Relaxed structures from a DFT study of P at the coincidence interface of Rh(111) with N-terminated TiN(111)

They can include metastable forms and reference structures, such as a clean host or a free molecule. Learned potentials proposed many of the starting structures, and made any amorphous part.

A slab (N52PRh96Ti39), relaxed in r2SCAN with the first 42 atoms held:
188
Lattice="10.7495 0 0 -5.3747 9.3093 0 0 0 32.72" pbc="T T F"
Ti 4.55 0.288 12.48
Ti 7.422 0.958 12.477
Ti -0.469 1.658 12.48
Ti 2.421 2.4 12.529
Ti 5.373 3.112 12.477
Ti 8.263 3.81 12.477
Ti 0.378 4.551 12.488
Ti 3.299 5.223 12.488
Ti 6.228 5.936 12.48
Ti -1.627 6.724 12.529
Ti 1.257 7.416 12.488
Ti 4.141 8.067 12.529
Ti -3.73 8.833 12.622
N 0.759 2.892 13.415
N 3.698 3.566 13.418
N -1.256 5.034 13.418
N 1.645 5.73 13.367
N 4.545 6.382 13.415
N -0.37 7.916 13.415
N 2.493 8.59 13.418
N 2.907 0.768 13.537
N 5.789 1.435 13.547
N 8.667 2.158 13.547
N 6.601 4.289 13.547
N -3.284 7.118 13.537
N 5.31 9.304 13.537
Rh 4.339 1.011 15.246
Rh 9.76 1.114 15.246
Rh 6.96 5.757 15.246
Rh 1.761 1.071 15.317
Rh 6.95 1.084 15.296
Rh 8.39 3.339 15.296
Rh 0.394 3.373 15.324
Rh 3.078 3.438 15.32
Rh 5.717 3.459 15.296
Rh -1.057 5.635 15.32
Rh 1.645 5.73 15.347
Rh 4.311 5.826 15.324
Rh -2.448 7.959 15.317
Rh 0.228 7.992 15.324
Rh 2.913 8.118 15.32
Rh 5.621 8.16 15.317
P -3.73 8.833 5.564
N 2.741 0.581 6.413
N -3.363 7.356 6.413
N -5.193 9.254 6.413
N 5.756 1.432 6.478
N 8.687 2.13 6.478
N 3.702 3.541 6.481
N 6.617 4.32 6.478
N -1.279 5.043 6.481
N 1.645 5.73 6.488
N 2.512 8.606 6.481
N 0.809 2.847 6.551
N 4.56 6.448 6.551
N -0.434 7.895 6.551
Ti 9.126 0.478 7.232
Ti 4.106 1.877 7.232
Ti -2.922 5.526 7.232
Ti 7.02 2.627 7.258
Ti -0.866 3.373 7.28
Ti 2.058 4.071 7.286
Ti 4.942 4.734 7.28
Ti 0.002 6.202 7.286
Ti 2.875 6.918 7.286
Ti 0.859 9.083 7.28
Ti 1.201 1.309 7.519
Ti 5.696 7.556 7.519
Ti -1.961 8.326 7.519
N 7.44 0.953 8.742
N 5.36 3.099 8.742
N 8.259 3.828 8.742
N 4.525 0.252 8.774
N -0.425 1.654 8.774
N 2.473 2.369 8.774
N 0.398 4.546 8.78
N 3.294 5.242 8.78
N 6.21 5.975 8.774
N -1.68 6.694 8.774
N 1.243 7.402 8.78
N 4.142 8.128 8.774
N -3.73 8.833 8.878
Ti 5.795 1.416 9.917
Ti 8.68 2.172 9.917
Ti 3.695 3.537 9.929
Ti 6.583 4.293 9.917
Ti -1.28 5.051 9.929
Ti 1.644 5.73 9.918
Ti 2.519 8.602 9.929
Ti 2.869 0.707 10.023
Ti 0.791 2.89 9.973
Ti 4.531 6.411 9.972
Ti -3.317 7.182 10.022
Ti -0.388 7.89 9.972
Ti -5.366 9.301 10.023
N 7.02 2.627 11.143
N -0.853 3.341 11.146
N 2.056 4.06 11.127
N 4.962 4.762 11.145
N -0.007 6.209 11.127
N 2.885 6.921 11.127
N 0.824 9.087 11.146
N 9.073 0.49 11.158
N 1.23 1.196 11.202
N 4.142 1.917 11.158
N -2.906 5.474 11.158
N 5.779 7.638 11.202
N -2.075 8.356 11.202
Rh 0.304 0.336 17.484
Rh 3.02 0.28 17.484
Rh 5.675 0.287 17.487
Rh 8.349 0.324 17.487
Rh -1.029 2.632 17.487
Rh 1.682 2.632 17.504
Rh 4.361 2.63 17.487
Rh 7.02 2.627 17.511
Rh -2.397 4.929 17.486
Rh 0.308 4.948 17.508
Rh 2.992 4.963 17.508
Rh 5.666 4.964 17.487
Rh -1.055 7.248 17.504
Rh -3.761 7.265 17.484
Rh 1.637 7.28 17.508
Rh 4.311 7.312 17.504
Rh 0.303 1.847 19.678
Rh 2.991 1.847 19.687
Rh 5.676 1.851 19.679
Rh 8.365 1.851 19.679
Rh -1.044 4.178 19.683
Rh 1.646 4.175 19.694
Rh 4.335 4.178 19.683
Rh 7.02 4.179 19.679
Rh -2.39 6.507 19.687
Rh 0.298 6.508 19.694
Rh 2.993 6.509 19.694
Rh 5.68 6.51 19.678
Rh -3.729 8.833 19.68
Rh -1.047 8.835 19.678
Rh 1.646 8.836 19.683
Rh 4.336 8.837 19.688
Rh 1.647 1.077 21.891
Rh 4.337 1.074 21.888
Rh 7.024 1.078 21.891
Rh 9.71 1.08 21.888
Rh 0.302 3.407 21.887
Rh 2.992 3.402 21.89
Rh 5.678 3.401 21.891
Rh 8.363 3.404 21.891
Rh -1.042 5.731 21.89
Rh 1.647 5.731 21.891
Rh 4.332 5.728 21.887
Rh 7.019 5.73 21.888
Rh -2.384 8.058 21.89
Rh 0.307 8.058 21.887
Rh 2.991 8.06 21.89
Rh 5.677 8.058 21.89
Rh 0.303 0.302 24.068
Rh 2.99 0.299 24.068
Rh 5.678 0.299 24.068
Rh 8.367 0.301 24.069
Rh -1.041 2.629 24.068
Rh 1.644 2.628 24.067
Rh 4.332 2.625 24.069
Rh 7.02 2.628 24.07
Rh -2.388 4.958 24.069
Rh 0.3 4.957 24.072
Rh 2.989 4.953 24.072
Rh 5.675 4.955 24.068
Rh -3.731 7.283 24.068
Rh -1.042 7.284 24.067
Rh 1.647 7.283 24.073
Rh 4.334 7.282 24.067
Rh 0.305 1.852 26.221
Rh 2.994 1.851 26.221
Rh 5.681 1.853 26.223
Rh 8.366 1.853 26.223
Rh -1.039 4.179 26.223
Rh 1.649 4.178 26.221
Rh 4.337 4.179 26.223
Rh 7.024 4.178 26.223
Rh -2.383 6.506 26.221
Rh 0.305 6.507 26.222
Rh 2.993 6.507 26.222
Rh 5.68 6.506 26.221
Rh -3.726 8.834 26.221
Rh -1.038 8.835 26.221
Rh 1.649 8.835 26.223
Rh 4.336 8.836 26.222

A slab (N52PRh96Ti39), relaxed in r2SCAN with the first 42 atoms held:
188
Lattice="10.7495 0 0 -5.3747 9.3093 0 0 0 32.72" pbc="T T F"
Ti 4.55 0.288 12.48
Ti 7.422 0.958 12.477
Ti -0.469 1.658 12.48
Ti 2.421 2.4 12.529
Ti 5.373 3.112 12.477
Ti 8.263 3.81 12.477
Ti 0.378 4.551 12.488
Ti 3.299 5.223 12.488
Ti 6.228 5.936 12.48
Ti -1.627 6.724 12.529
Ti 1.257 7.416 12.488
Ti 4.141 8.067 12.529
Ti -3.73 8.833 12.622
N 0.759 2.892 13.415
N 3.698 3.566 13.418
N -1.256 5.034 13.418
N 1.645 5.73 13.367
N 4.545 6.382 13.415
N -0.37 7.916 13.415
N 2.493 8.59 13.418
N 2.907 0.768 13.537
N 5.789 1.435 13.547
N 8.667 2.158 13.547
N 6.601 4.289 13.547
N -3.284 7.118 13.537
N 5.31 9.304 13.537
Rh 4.339 1.011 15.246
Rh 9.76 1.114 15.246
Rh 6.96 5.757 15.246
Rh 1.761 1.071 15.317
Rh 6.95 1.084 15.296
Rh 8.39 3.339 15.296
Rh 0.394 3.373 15.324
Rh 3.078 3.438 15.32
Rh 5.717 3.459 15.296
Rh -1.057 5.635 15.32
Rh 1.645 5.73 15.347
Rh 4.311 5.826 15.324
Rh -2.448 7.959 15.317
Rh 0.228 7.992 15.324
Rh 2.913 8.118 15.32
Rh 5.621 8.16 15.317
N 10.744 -0.001 6.517
N 2.882 0.715 6.517
N 5.776 1.432 6.506
N 8.675 2.148 6.506
N 0.817 2.861 6.507
N 3.711 3.579 6.506
N 6.607 4.301 6.506
N -1.251 5.017 6.506
N 1.645 5.73 6.5
N 4.543 6.447 6.507
N -3.317 7.166 6.517
N -0.426 7.881 6.507
N 2.475 8.595 6.506
Ti 9.091 0.48 7.275
Ti 1.231 1.195 7.285
Ti 4.124 1.907 7.276
Ti 7.02 2.627 7.263
Ti -0.836 3.346 7.267
Ti 2.056 4.058 7.264
Ti 4.949 4.774 7.267
Ti -2.906 5.494 7.275
Ti -0.009 6.209 7.264
Ti 2.887 6.923 7.264
Ti 5.779 7.639 7.285
Ti -2.076 8.356 7.285
Ti 0.82 9.07 7.267
N 4.533 0.24 8.817
N 7.434 0.955 8.804
N -0.42 1.667 8.817
N 2.466 2.384 8.816
N 5.364 3.104 8.804
N 8.26 3.822 8.804
N 0.406 4.534 8.805
N 3.3 5.255 8.805
N 6.196 5.973 8.817
N -1.664 6.691 8.816
N 1.229 7.401 8.804
N 4.132 8.115 8.816
N -3.73 8.833 8.833
Ti 5.792 1.431 9.929
Ti 8.669 2.161 9.93
Ti 0.807 2.869 9.93
Ti 3.71 3.557 9.934
Ti 6.597 4.288 9.929
Ti -1.27 5.028 9.934
Ti 1.644 5.73 9.908
Ti 4.541 6.435 9.93
Ti -0.414 7.887 9.93
Ti 2.494 8.606 9.934
Ti 10.748 -0.001 9.968
Ti 2.88 0.712 9.969
Ti -3.319 7.17 9.968
N -0.843 3.338 11.145
N 2.057 4.056 11.124
N 4.96 4.772 11.145
N -0.011 6.211 11.124
N 2.889 6.924 11.124
N 0.817 9.08 11.145
N 9.082 0.483 11.16
N 1.233 1.186 11.185
N 4.132 1.912 11.16
N 7.019 2.627 11.159
N -2.906 5.486 11.16
N 5.786 7.645 11.185
N -2.084 8.358 11.185
Rh 0.301 0.332 17.486
Rh 3.017 0.276 17.486
Rh 5.673 0.284 17.492
Rh 8.346 0.32 17.493
Rh -1.034 2.628 17.487
Rh 1.678 2.628 17.504
Rh 4.358 2.625 17.488
Rh 7.016 2.622 17.516
Rh -2.401 4.925 17.488
Rh 0.304 4.943 17.508
Rh 2.987 4.959 17.507
Rh 5.662 4.96 17.488
Rh -1.059 7.244 17.504
Rh -3.764 7.262 17.484
Rh 1.633 7.278 17.508
Rh 4.307 7.308 17.504
Rh 0.299 1.841 19.678
Rh 2.983 1.841 19.688
Rh 5.667 1.846 19.683
Rh 8.361 1.847 19.684
Rh -1.049 4.173 19.683
Rh 1.641 4.169 19.695
Rh 4.328 4.173 19.683
Rh 7.014 4.177 19.679
Rh -2.396 6.502 19.687
Rh 0.292 6.5 19.694
Rh 2.987 6.502 19.694
Rh 5.675 6.504 19.678
Rh -3.735 8.827 19.68
Rh -1.056 8.827 19.679
Rh 1.64 8.827 19.688
Rh 4.334 8.829 19.689
Rh 1.639 1.068 21.894
Rh 4.333 1.069 21.884
Rh 7.015 1.07 21.9
Rh 9.697 1.075 21.884
Rh 0.292 3.398 21.888
Rh 2.985 3.393 21.892
Rh 5.67 3.389 21.886
Rh 8.356 3.392 21.887
Rh -1.051 5.723 21.893
Rh 1.639 5.725 21.892
Rh 4.326 5.72 21.89
Rh 7.011 5.717 21.889
Rh -2.388 8.052 21.891
Rh 0.303 8.052 21.883
Rh 2.979 8.054 21.887
Rh 5.666 8.052 21.892
Rh 0.296 0.28 24.072
Rh 2.978 0.278 24.072
Rh 5.663 0.287 24.069
Rh 8.363 0.289 24.07
Rh -1.05 2.622 24.069
Rh 1.635 2.613 24.065
Rh 4.321 2.616 24.07
Rh 7.01 2.625 24.07
Rh 2.984 4.946 24.07
Rh -2.406 4.956 24.073
Rh 0.286 4.95 24.07
Rh 5.676 4.953 24.071
Rh -3.739 7.274 24.062
Rh -1.062 7.279 24.07
Rh 1.638 7.272 24.074
Rh 4.336 7.277 24.072
Rh 5.67 1.844 26.22
Rh 8.355 1.843 26.22
Rh 0.29 1.853 26.225
Rh 2.988 1.853 26.226
Rh 7.013 4.138 26.222
Rh -1.042 4.161 26.227
Rh 1.64 4.169 26.215
Rh 4.321 4.16 26.226
Rh 0.306 6.494 26.225
Rh 2.972 6.497 26.226
Rh -1.022 8.84 26.22
Rh 1.639 8.826 26.22
Rh 4.299 8.842 26.22
Rh -2.326 6.46 26.305
Rh 5.605 6.459 26.305
Rh -3.736 8.901 26.306
P -3.736 7.274 27.828

A slab (N52PRh96Ti39), relaxed in r2SCAN with the first 42 atoms held:
188
Lattice="10.7495 0 0 -5.3747 9.3093 0 0 0 32.72" pbc="T T F"
Ti 4.55 0.288 12.48
Ti 7.422 0.958 12.477
Ti -0.469 1.658 12.48
Ti 2.421 2.4 12.529
Ti 5.373 3.112 12.477
Ti 8.263 3.81 12.477
Ti 0.378 4.551 12.488
Ti 3.299 5.223 12.488
Ti 6.228 5.936 12.48
Ti -1.627 6.724 12.529
Ti 1.257 7.416 12.488
Ti 4.141 8.067 12.529
Ti -3.73 8.833 12.622
N 0.759 2.892 13.415
N 3.698 3.566 13.418
N -1.256 5.034 13.418
N 1.645 5.73 13.367
N 4.545 6.382 13.415
N -0.37 7.916 13.415
N 2.493 8.59 13.418
N 2.907 0.768 13.537
N 5.789 1.435 13.547
N 8.667 2.158 13.547
N 6.601 4.289 13.547
N -3.284 7.118 13.537
N 5.31 9.304 13.537
Rh 4.339 1.011 15.246
Rh 9.76 1.114 15.246
Rh 6.96 5.757 15.246
Rh 1.761 1.071 15.317
Rh 6.95 1.084 15.296
Rh 8.39 3.339 15.296
Rh 0.394 3.373 15.324
Rh 3.078 3.438 15.32
Rh 5.717 3.459 15.296
Rh -1.057 5.635 15.32
Rh 1.645 5.73 15.347
Rh 4.311 5.826 15.324
Rh -2.448 7.959 15.317
Rh 0.228 7.992 15.324
Rh 2.913 8.118 15.32
Rh 5.621 8.16 15.317
N 10.744 0 6.518
N 2.882 0.715 6.518
N 5.777 1.433 6.506
N 8.676 2.148 6.507
N 0.817 2.861 6.508
N 3.711 3.579 6.507
N 6.607 4.301 6.506
N -1.251 5.017 6.507
N 1.645 5.73 6.5
N 4.543 6.448 6.508
N -3.317 7.166 6.518
N -0.426 7.881 6.508
N 2.475 8.595 6.507
Ti 9.091 0.48 7.276
Ti 1.231 1.195 7.286
Ti 4.124 1.907 7.276
Ti 7.02 2.627 7.264
Ti -0.835 3.346 7.268
Ti 2.057 4.059 7.265
Ti 4.949 4.774 7.268
Ti -2.906 5.495 7.276
Ti -0.009 6.209 7.265
Ti 2.887 6.923 7.265
Ti 5.779 7.639 7.286
Ti -2.075 8.356 7.286
Ti 0.821 9.07 7.268
N 4.533 0.24 8.817
N 7.434 0.955 8.805
N -0.42 1.667 8.817
N 2.467 2.384 8.817
N 5.364 3.104 8.805
N 8.26 3.822 8.805
N 0.406 4.534 8.805
N 3.3 5.255 8.805
N 6.196 5.974 8.817
N -1.664 6.692 8.817
N 1.229 7.401 8.805
N 4.132 8.115 8.816
N -3.73 8.833 8.833
Ti 5.792 1.431 9.93
Ti 8.669 2.162 9.93
Ti 0.806 2.869 9.931
Ti 3.71 3.557 9.934
Ti 6.597 4.288 9.93
Ti -1.271 5.027 9.934
Ti 1.644 5.73 9.909
Ti 4.541 6.435 9.93
Ti -0.414 7.887 9.93
Ti 2.494 8.606 9.934
Ti 10.748 0 9.969
Ti 2.879 0.711 9.969
Ti -3.319 7.17 9.968
N -0.843 3.339 11.146
N 2.056 4.056 11.124
N 4.959 4.772 11.145
N -0.011 6.211 11.125
N 2.889 6.924 11.124
N 0.817 9.08 11.145
N 9.083 0.484 11.16
N 1.233 1.186 11.186
N 4.131 1.912 11.16
N 7.019 2.627 11.16
N -2.906 5.486 11.16
N 5.786 7.645 11.185
N -2.084 8.358 11.186
Rh 0.306 0.337 17.488
Rh 3.021 0.282 17.484
Rh 5.676 0.289 17.486
Rh 8.351 0.324 17.49
Rh -1.028 2.633 17.49
Rh 1.682 2.633 17.504
Rh 4.361 2.633 17.492
Rh 7.023 2.627 17.511
Rh -2.398 4.93 17.486
Rh 0.31 4.948 17.507
Rh 2.995 4.963 17.511
Rh 5.664 4.963 17.491
Rh -1.054 7.248 17.502
Rh -3.761 7.265 17.484
Rh 1.639 7.28 17.507
Rh 4.312 7.313 17.504
Rh 0.303 1.846 19.684
Rh 2.989 1.843 19.686
Rh 5.682 1.847 19.678
Rh 8.37 1.851 19.684
Rh -1.043 4.179 19.682
Rh 1.643 4.175 19.693
Rh 4.337 4.179 19.694
Rh 7.027 4.179 19.678
Rh -2.388 6.508 19.686
Rh 0.298 6.51 19.693
Rh 2.991 6.515 19.693
Rh 5.684 6.516 19.677
Rh -3.727 8.833 19.679
Rh -1.045 8.835 19.677
Rh 1.647 8.837 19.682
Rh 4.338 8.841 19.693
Rh 1.651 1.078 21.894
Rh 4.339 1.074 21.888
Rh 7.024 1.079 21.895
Rh 9.711 1.08 21.906
Rh 0.305 3.408 21.891
Rh 3.001 3.406 21.873
Rh 5.674 3.406 21.875
Rh 8.364 3.406 21.895
Rh -1.04 5.729 21.89
Rh 1.649 5.731 21.89
Rh 4.335 5.721 21.871
Rh 7.021 5.731 21.889
Rh -2.383 8.059 21.89
Rh 0.311 8.059 21.887
Rh 2.993 8.059 21.894
Rh 5.679 8.057 21.894
Rh 1.652 2.631 24.049
Rh 4.335 7.278 24.05
Rh 0.299 0.307 24.084
Rh 2.986 0.303 24.07
Rh 5.687 0.303 24.07
Rh 8.376 0.306 24.085
Rh -1.039 2.622 24.085
Rh 4.335 2.627 24.067
Rh 7.019 2.63 24.052
Rh 0.302 4.95 24.075
Rh -2.385 4.95 24.07
Rh 2.992 4.952 24.071
Rh 5.676 4.955 24.066
Rh -3.735 7.288 24.071
Rh -1.039 7.284 24.06
Rh 1.656 7.287 24.073
Rh 2.993 1.853 26.216
Rh 5.688 1.857 26.216
Rh -1.037 4.221 26.23
Rh 1.651 4.175 26.217
Rh 4.339 4.18 26.218
Rh 7.026 4.174 26.217
Rh -2.384 6.505 26.215
Rh 0.31 6.507 26.217
Rh 2.999 6.51 26.216
Rh 5.679 6.509 26.217
Rh -3.687 8.814 26.229
Rh -1.035 8.838 26.215
Rh 1.617 8.816 26.231
Rh 0.338 1.87 26.328
Rh 8.34 1.871 26.334
Rh 4.34 8.803 26.328
P 9.717 1.076 27.906

A slab (N52PRh95Ti39), relaxed in r2SCAN with the first 42 atoms held:
187
Lattice="10.7495 0 0 -5.3747 9.3093 0 0 0 32.72" pbc="T T F"
Ti 4.55 0.288 12.48
Ti 7.422 0.958 12.477
Ti -0.469 1.658 12.48
Ti 2.421 2.4 12.529
Ti 5.373 3.112 12.477
Ti 8.263 3.81 12.477
Ti 0.378 4.551 12.488
Ti 3.299 5.223 12.488
Ti 6.228 5.936 12.48
Ti -1.627 6.724 12.529
Ti 1.257 7.416 12.488
Ti 4.141 8.067 12.529
Ti -3.73 8.833 12.622
N 0.759 2.892 13.415
N 3.698 3.566 13.418
N -1.256 5.034 13.418
N 1.645 5.73 13.367
N 4.545 6.382 13.415
N -0.37 7.916 13.415
N 2.493 8.59 13.418
N 2.907 0.768 13.537
N 5.789 1.435 13.547
N 8.667 2.158 13.547
N 6.601 4.289 13.547
N -3.284 7.118 13.537
N 5.31 9.304 13.537
Rh 4.339 1.011 15.246
Rh 9.76 1.114 15.246
Rh 6.96 5.757 15.246
Rh 1.761 1.071 15.317
Rh 6.95 1.084 15.296
Rh 8.39 3.339 15.296
Rh 0.394 3.373 15.324
Rh 3.078 3.438 15.32
Rh 5.717 3.459 15.296
Rh -1.057 5.635 15.32
Rh 1.645 5.73 15.347
Rh 4.311 5.826 15.324
Rh -2.448 7.959 15.317
Rh 0.228 7.992 15.324
Rh 2.913 8.118 15.32
Rh 5.621 8.16 15.317
N 10.744 -0.001 6.517
N 2.882 0.715 6.518
N 5.776 1.432 6.506
N 8.675 2.147 6.506
N 0.817 2.861 6.507
N 3.711 3.579 6.506
N 6.606 4.301 6.506
N -1.251 5.016 6.506
N 1.645 5.73 6.5
N 4.543 6.447 6.507
N -3.317 7.166 6.517
N -0.426 7.881 6.507
N 2.475 8.595 6.506
Ti 9.091 0.479 7.276
Ti 1.231 1.195 7.285
Ti 4.124 1.907 7.276
Ti 7.019 2.627 7.264
Ti -0.836 3.346 7.267
Ti 2.056 4.058 7.264
Ti 4.949 4.774 7.267
Ti -2.906 5.494 7.276
Ti -0.009 6.209 7.264
Ti 2.886 6.922 7.264
Ti 5.779 7.639 7.285
Ti -2.076 8.356 7.285
Ti 0.82 9.07 7.268
N 4.533 0.24 8.817
N 7.434 0.955 8.804
N -0.419 1.667 8.817
N 2.467 2.384 8.816
N 5.364 3.104 8.804
N 8.261 3.822 8.804
N 0.406 4.534 8.805
N 3.3 5.255 8.805
N 6.195 5.974 8.817
N -1.664 6.691 8.816
N 1.228 7.401 8.805
N 4.132 8.115 8.816
N -3.73 8.833 8.833
Ti 5.792 1.431 9.93
Ti 8.668 2.162 9.93
Ti 0.806 2.869 9.93
Ti 3.71 3.557 9.934
Ti 6.597 4.288 9.93
Ti -1.271 5.028 9.933
Ti 1.644 5.73 9.908
Ti 4.542 6.435 9.93
Ti -0.414 7.887 9.93
Ti 2.494 8.606 9.934
Ti 10.747 -0.001 9.968
Ti 2.88 0.712 9.969
Ti -3.319 7.171 9.968
N -0.843 3.339 11.145
N 2.056 4.056 11.124
N 4.96 4.772 11.145
N -0.011 6.211 11.125
N 2.889 6.923 11.125
N 0.817 9.08 11.146
N 9.082 0.484 11.16
N 1.233 1.187 11.186
N 4.131 1.912 11.16
N 7.019 2.627 11.16
N -2.905 5.486 11.16
N 5.786 7.645 11.185
N -2.084 8.359 11.186
Rh 0.307 0.338 17.484
Rh 3.022 0.282 17.485
Rh 5.678 0.29 17.489
Rh 8.352 0.325 17.487
Rh -1.028 2.635 17.487
Rh 1.684 2.634 17.504
Rh 4.364 2.631 17.49
Rh 7.022 2.628 17.513
Rh -2.394 4.931 17.487
Rh 0.31 4.95 17.518
Rh 2.993 4.965 17.508
Rh 5.668 4.965 17.487
Rh -3.759 7.268 17.484
Rh -1.053 7.25 17.503
Rh 1.64 7.282 17.507
Rh 4.313 7.313 17.503
Rh 0.308 1.848 19.676
Rh 2.997 1.848 19.689
Rh 5.681 1.855 19.686
Rh 8.368 1.854 19.68
Rh -1.04 4.182 19.684
Rh 1.651 4.179 19.695
Rh 4.342 4.181 19.683
Rh 7.022 4.184 19.68
Rh -2.388 6.513 19.685
Rh 0.302 6.512 19.695
Rh 2.999 6.514 19.693
Rh 5.684 6.514 19.677
Rh -3.725 8.837 19.679
Rh -1.043 8.841 19.68
Rh 1.651 8.843 19.684
Rh 4.341 8.841 19.687
Rh 1.655 1.085 21.891
Rh 4.342 1.079 21.893
Rh 7.029 1.083 21.894
Rh 9.715 1.088 21.888
Rh 0.308 3.412 21.893
Rh 2.985 3.415 21.87
Rh 5.684 3.407 21.894
Rh 8.383 3.418 21.869
Rh -1.036 5.736 21.895
Rh 1.653 5.737 21.897
Rh 4.336 5.731 21.887
Rh 7.025 5.733 21.887
Rh 0.313 8.049 21.866
Rh -2.375 8.063 21.891
Rh 2.994 8.065 21.89
Rh 5.683 8.063 21.891
Rh 0.311 0.312 24.07
Rh 2.989 0.3 24.067
Rh 5.687 0.312 24.087
Rh 8.384 0.303 24.068
Rh -1.039 2.638 24.065
Rh 1.659 2.636 24.065
Rh 4.347 2.629 24.087
Rh 7.024 2.632 24.084
Rh -2.381 4.957 24.065
Rh 0.309 4.963 24.087
Rh 2.998 4.954 24.07
Rh 5.683 4.973 24.066
Rh -3.719 7.287 24.069
Rh -1.028 7.294 24.064
Rh 1.651 7.294 24.07
Rh 4.339 7.288 24.069
P 5.686 1.864 25.981
Rh 3.004 1.849 26.237
Rh 0.311 1.858 26.226
Rh 8.373 1.854 26.235
Rh -1.041 4.18 26.224
Rh 1.666 4.18 26.222
Rh 4.35 4.192 26.236
Rh 7.025 4.192 26.235
Rh -2.379 6.513 26.226
Rh 0.312 6.524 26.223
Rh 3.001 6.516 26.227
Rh 5.686 6.513 26.226
Rh -3.717 8.843 26.226
Rh -1.038 8.841 26.236
Rh 1.662 8.845 26.236
Rh 4.343 8.843 26.226
